Relaxed point defects in PdAuTi6 (Pm-3)

Each is one defect in a periodic cell, named by the atoms that it adds and removes. Nearby atoms may have rearranged, and its site needn't be the most stable one. Unless it was free, the lattice is the bulk crystal's, which may come from another functional.

One Ti vacancy (Au8Pd8Ti47, net moment 1.2 μB), relaxed in r2SCAN:
63
Lattice="-0.0092 -0.0092 -10.1425 -10.1425 -0.0092 -0.0092 0.0092 10.1425 0.0092" pbc="T T T"
Ti -2.532 1.246 -10.111
Pd -5.076 5.055 -10.132
Ti -2.542 6.339 -10.135
Ti -2.531 8.869 -10.12
Pd -5.083 10.126 -10.115
Ti -5.098 2.464 -8.866
Ti -10.135 2.568 -8.902
Ti -10.125 7.549 -8.895
Ti -5.086 7.661 -8.859
Ti -6.583 -0.011 -7.614
Ti -3.793 -0.005 -7.608
Au -7.645 2.532 -7.611
Au -2.522 2.507 -7.609
Ti -8.9 5.059 -7.612
Ti -6.34 5.059 -7.609
Ti -3.812 5.067 -7.605
Ti -1.293 5.059 -7.614
Au -7.635 7.588 -7.605
Au -2.512 7.621 -7.604
Ti -0.997 10.124 -7.597
Ti -5.095 2.463 -6.355
Ti -5.089 7.654 -6.35
Ti -10.138 2.561 -6.331
Ti -10.128 7.523 -6.316
Ti -7.625 1.256 -5.053
Ti -2.524 1.257 -5.094
Ti -7.615 3.806 -5.069
Ti -2.555 3.788 -5.078
Pd -5.073 5.059 -5.078
Pd -0.016 5.062 -5.061
Ti -7.602 6.315 -5.068
Ti -2.541 6.346 -5.068
Ti -2.533 8.879 -5.1
Pd -5.08 10.129 -5.089
Pd -10.139 -0.007 -5.041
Ti -7.622 8.864 -5.042
Ti -10.142 2.537 -3.807
Ti -5.077 2.532 -3.814
Ti -10.136 7.597 -3.801
Ti -5.071 7.587 -3.81
Ti -8.847 -0.007 -2.54
Ti -3.809 -0.005 -2.536
Au -7.606 2.534 -2.539
Au -2.541 2.523 -2.536
Ti -8.879 5.069 -2.538
Ti -6.335 5.056 -2.538
Ti -3.798 5.065 -2.531
Ti -1.279 5.069 -2.541
Au -7.597 7.591 -2.536
Au -2.536 7.61 -2.534
Ti -6.317 10.131 -2.532
Ti -1.257 10.134 -2.537
Ti -5.08 2.528 -1.262
Ti -0.002 2.541 -1.269
Ti -10.135 7.589 -1.276
Ti -5.068 7.583 -1.26
Pd -10.136 -0.004 -0.057
Ti -7.626 1.258 -0.027
Ti -7.611 3.812 -0.009
Ti -2.552 3.787 -0.005
Pd -0.011 5.073 -0.01
Ti -7.596 6.321 -0.005
Ti -7.61 8.865 -0.027

One Pd vacancy (Au8Pd7Ti48, net moment 0.4 μB), relaxed in r2SCAN:
63
Lattice="-0.0092 -0.0092 -10.1425 -10.1425 -0.0092 -0.0092 0.0092 10.1425 0.0092" pbc="T T T"
Ti -7.567 1.25 -10.141
Ti -2.584 1.259 -10.142
Ti -2.54 6.344 -10.137
Ti -5.075 2.523 -8.871
Ti -10.141 2.566 -8.883
Ti -10.142 7.549 -8.874
Ti -5.069 7.606 -8.868
Ti -8.883 -0.007 -7.567
Ti -3.795 -0.011 -7.596
Au -7.611 2.522 -7.611
Au -2.539 2.526 -7.609
Ti -8.871 5.059 -7.611
Ti -6.344 5.058 -7.615
Ti -3.803 5.064 -7.603
Ti -1.275 5.06 -7.615
Au -7.609 7.595 -7.608
Au -2.535 7.6 -7.604
Ti -6.353 10.128 -7.602
Ti -1.268 10.133 -7.558
Ti -0.006 2.531 -6.353
Ti -5.075 2.518 -6.344
Ti -5.073 7.593 -6.34
Ti 0.002 7.586 -6.348
Pd -5.076 -0.009 -5.076
Pd -0.005 -0.005 -5.071
Ti -7.611 1.262 -5.075
Ti -2.527 1.266 -5.069
Ti -7.615 3.79 -5.075
Ti -2.54 3.793 -5.073
Pd -5.071 5.062 -5.071
Pd 0 5.067 -5.067
Ti -7.603 6.331 -5.069
Ti -2.528 6.334 -5.067
Ti -7.615 8.858 -5.073
Ti -2.532 8.862 -5.068
Ti -5.069 2.531 -3.803
Ti -0.002 2.547 -3.786
Ti -10.137 7.593 -3.79
Ti -5.067 7.606 -3.799
Ti -8.874 -0.009 -2.584
Ti -6.357 -0.008 -2.556
Ti -1.26 10.132 -2.576
Ti -3.79 -0.004 -2.54
Au -7.608 2.524 -2.539
Au -2.533 2.53 -2.535
Ti -8.868 5.064 -2.527
Ti -6.34 5.06 -2.54
Ti -3.799 5.066 -2.528
Ti -1.271 5.065 -2.532
Au -7.604 7.598 -2.533
Au -2.531 7.602 -2.531
Ti -5.073 2.518 -1.275
Ti -0.001 2.575 -1.268
Ti -5.068 7.602 -1.271
Ti -0.002 7.558 -1.26
Pd -5.071 -0.005 -0.005
Ti -7.602 3.78 -0.006
Ti -2.547 3.786 0.002
Pd -5.067 5.067 0
Pd 0.005 5.071 0.005
Ti -7.586 6.348 -0.002
Ti -7.558 8.865 -0.001
Ti -2.576 8.874 -0.002

One Au vacancy (Au7Pd8Ti48), relaxed in r2SCAN:
63
Lattice="-0.0092 -0.0092 -10.1425 -10.1425 -0.0092 -0.0092 0.0092 10.1425 0.0092" pbc="T T T"
Pd -10.147 -0.013 -10.147
Pd -5.086 -0.008 -10.143
Ti -2.54 1.263 -10.138
Ti -2.55 3.787 -10.14
Pd -10.143 5.047 -10.141
Pd -5.082 5.053 -10.137
Ti -7.606 6.313 -10.139
Ti -2.533 6.327 -10.135
Ti -5.054 2.53 -8.871
Ti -0.023 2.535 -8.867
Ti -10.138 7.593 -8.87
Ti -5.074 7.602 -8.867
Ti -3.82 -0.005 -7.606
Ti -1.264 -0.008 -7.615
Au -2.54 2.527 -7.607
Ti -8.871 5.08 -7.603
Ti -6.347 5.076 -7.615
Ti -3.816 5.061 -7.598
Ti -1.26 5.058 -7.608
Au -7.607 7.593 -7.607
Au -2.536 7.598 -7.602
Ti -8.867 10.11 -7.598
Ti -6.343 10.106 -7.61
Ti -5.057 2.518 -6.347
Ti -0.027 2.523 -6.343
Ti -10.14 7.584 -6.347
Ti -5.076 7.592 -6.343
Pd -10.141 -0.01 -5.086
Pd -5.08 -0.004 -5.082
Ti -7.603 1.262 -5.054
Ti -2.531 1.266 -5.074
Ti -7.615 3.787 -5.057
Ti -2.541 3.79 -5.076
Pd -10.137 5.051 -5.08
Pd -5.077 5.057 -5.077
Ti -7.598 6.318 -5.072
Ti -2.53 6.332 -5.066
Ti -7.608 8.873 -5.075
Ti -2.538 8.869 -5.069
Ti -10.139 2.528 -3.82
Ti -5.072 2.535 -3.816
Ti -10.135 7.6 -3.807
Ti -5.066 7.603 -3.801
Ti -8.87 -0.004 -2.54
Ti -6.347 -0.007 -2.55
Ti -3.807 -0.002 -2.533
Au -7.607 2.526 -2.54
Au -2.536 2.531 -2.536
Ti -8.867 5.06 -2.531
Ti -6.343 5.057 -2.541
Ti -3.801 5.068 -2.53
Ti -1.265 5.064 -2.538
Au -7.602 7.598 -2.536
Au -2.531 7.602 -2.531
Ti -1.261 10.137 -2.532
Ti -5.075 2.525 -1.26
Ti 0.001 2.527 -1.255
Ti -5.069 7.595 -1.265
Ti 0.004 7.601 -1.261
Ti -7.598 1.266 -0.023
Ti -7.61 3.79 -0.027
Ti -7.606 8.879 0.001
Ti -2.532 8.873 0.004
